Monoclinic Sr2Ca2Zn2BiAs3 from first principles

This crystal was built from SrCaZnAs2 (Cmc21; itself a constructed crystal) by replacing 25% of the As by Bi in an ordered pattern.

Method
The geometry is from r2SCAN (our DFT code, 500 eV cutoff) under symmetry constraints. Single-point runs followed with the hybrid HSE06 (VASP). Values from PBEsol (our DFT code) follow a separate relaxation.

Computing times, on virtual CPUs of a shared Intel Xeon server
Method | k-points | One run
r2SCAN (our DFT code) | 6×4×6 | 4.7 min on 1 CPU
PBEsol (our DFT code) | 6×4×6 | 2.7 min on 1 CPU
r2SCAN+D3(BJ)-ATM (our DFT code) | 6×4×6 | 3 min on 2 CPUs
HISS (our DFT code) | 4×2×4 | 3.2 min on 2 CPUs
HSE06 (VASP) | 4×2×4 | not given
One run is the wall time to compute the 10-atom cell from scratch, at fixed geometry with those k-points, plus any analysis of its bands, orbitals and charges, which differs between methods. Semilocal runs correct the energies, forces and stresses of HISS (our DFT code) for a coarse k-mesh, and a single run's time leaves them out.

Spin-orbit coupling is left out of the properties listed below, though the crystal holds Bi.

Structure
data_Sr2Ca2Zn2BiAs3
_symmetry_space_group_name_H-M 'Cm'
_symmetry_Int_Tables_number 8
_cell_length_a 17.245
_cell_length_b 4.374
_cell_length_c 7.041
_cell_angle_alpha 90
_cell_angle_beta 90.47
_cell_angle_gamma 90
loop_
_atom_site_label
_atom_site_fract_x
_atom_site_fract_y
_atom_site_fract_z
Ca1 0.9825 0 0.8028
Ca2 0.0238 0 0.3129
Zn1 0.5928 0 0.6505
Zn2 0.415 0 0.1575
Bi1 0.8325 0 0.0439
As1 0.1619 0 0.5601
As2 0.5589 0 0.0219
As3 0.4435 0 0.5199
Sr1 0.7984 0 0.5237
Sr2 0.1906 0 0.01

Properties
Property | Method and value
Band gap (eV) | r2SCAN gives 0.72, HSE06 gives 0.97, PBEsol gives 0.29
Formation energy (eV/atom) | r2SCAN gives −1.091, PBEsol gives −0.921
Volume per atom (Å³) | r2SCAN gives 26.55, PBEsol gives 25.71
Bulk modulus (GPa) | PBEsol gives 46
Harmonic-mean hole mass (m_e) | r2SCAN gives 0.18
Shear modulus (GPa) | PBEsol gives 30

In r2SCAN the gap is direct; the valence edge is mainly Bi p and As p.

Stability
At 0 K, r2SCAN finds no imaginary vibration at the zone centre. Its r2SCAN energy of mixing from SrCaZnAs2 and SrCaZnBi2 in the Cmc21 structure is +13 meV/atom.